Relaxed point defects in Sb4Te2Se (R-3m)

Each is one defect in a periodic cell, named by the atoms that it adds and removes. Nearby atoms may have rearranged, and its site needn't be the most stable one. Unless it was free, the lattice is the bulk crystal's, which may come from another functional.

One Sb vacancy (Sb55Se14Te28), relaxed in r2SCAN+rVV10:
97
Lattice="-10.5902 -3.6686 0 8.4722 -7.3371 0 -2.118 1.2229 27.9629" pbc="T T T"
Sb -0.011 -9.783 1.11
Sb -6.348 -6.108 1.109
Sb -2.119 -6.115 1.113
Sb 2.119 -6.109 1.114
Sb 6.359 -6.122 1.113
Sb 0.003 -2.456 1.111
Sb -4.244 -2.449 1.112
Sb -4.234 -7.341 2.664
Sb 0 -7.335 2.664
Sb 4.235 -7.339 2.663
Sb -10.592 -3.678 2.669
Sb -6.361 -3.665 2.667
Sb -2.122 -3.671 2.664
Sb 2.127 -3.666 2.668
Te -2.119 -8.562 5.492
Te 2.116 -8.562 5.491
Te -8.473 -4.893 5.493
Te -4.239 -4.893 5.492
Te -0.001 -4.89 5.49
Te 4.237 -4.893 5.491
Te -2.119 -1.225 5.493
Sb -6.357 -6.118 7.225
Sb -2.118 -6.115 7.223
Sb 2.117 -6.116 7.231
Sb 6.35 -6.114 7.226
Sb -8.472 -2.445 7.225
Sb -4.238 -2.446 7.225
Sb -0.001 -2.448 7.224
Se -4.235 -7.337 8.971
Se 0.005 -7.335 8.967
Se 4.232 -7.336 8.967
Se -10.59 -3.669 8.973
Se -6.354 -3.672 8.975
Se -2.121 -3.669 8.971
Se 2.119 -3.675 8.97
Sb -2.12 -8.564 10.775
Sb 2.118 -8.563 10.774
Sb -8.473 -4.888 10.774
Sb -4.235 -4.892 10.778
Sb 0 -4.892 10.776
Sb 4.237 -4.891 10.775
Sb -2.112 -1.224 10.775
Te -6.355 -6.117 12.487
Te -2.114 -6.116 12.487
Te 2.118 -6.115 12.487
Te 6.36 -6.112 12.486
Te -8.471 -2.453 12.484
Te -4.236 -2.444 12.486
Te -0.005 -2.445 12.486
Te -0.003 -7.368 15.573
Te -4.218 -7.328 15.586
Te 4.262 -7.322 15.573
Te -10.592 -3.667 15.566
Te -6.358 -3.688 15.586
Te -2.136 -3.655 15.587
Te 2.089 -3.65 15.571
Sb -2.091 -8.55 17.277
Sb -8.479 -4.919 17.276
Sb -4.238 -4.89 17.27
Sb -2.141 -1.204 17.277
Sb 4.288 -4.974 17.359
Sb 0.047 -4.803 17.358
Sb -6.454 -1.226 17.359
Se 2.117 -6.113 19.02
Se 6.289 -6.104 19.033
Se 0.025 -2.504 19.034
Se -8.434 -2.395 19.035
Se -6.38 -6.093 19.071
Se -2.121 -6.146 19.071
Se -4.207 -2.433 19.071
Sb -4.147 -7.388 20.834
Sb -0.069 -7.379 20.823
Sb -6.44 -3.718 20.834
Sb -2.115 -3.569 20.835
Sb 2.118 -3.585 20.824
Sb -4.163 -0.041 20.825
Te -2.106 -8.648 22.452
Te -8.551 -4.856 22.455
Te -4.233 -4.892 22.524
Te 0.006 -4.854 22.532
Te 4.268 -4.914 22.532
Te -6.386 -1.237 22.532
Te -2.046 -1.17 22.453
Sb -2.123 -6.155 24.985
Sb -6.384 -6.09 24.984
Sb -4.197 -2.432 24.983
Sb 2.119 -6.116 25.072
Sb 6.355 -6.112 25.072
Sb -8.469 -2.448 25.073
Sb -0.001 -2.449 25.072
Sb -4.254 -7.315 26.569
Sb -0.014 -7.333 26.602
Sb -10.589 -3.669 26.626
Sb -6.322 -3.665 26.568
Sb -2.128 -3.697 26.567
Sb 2.131 -3.658 26.601
Sb -4.23 -0.016 26.601
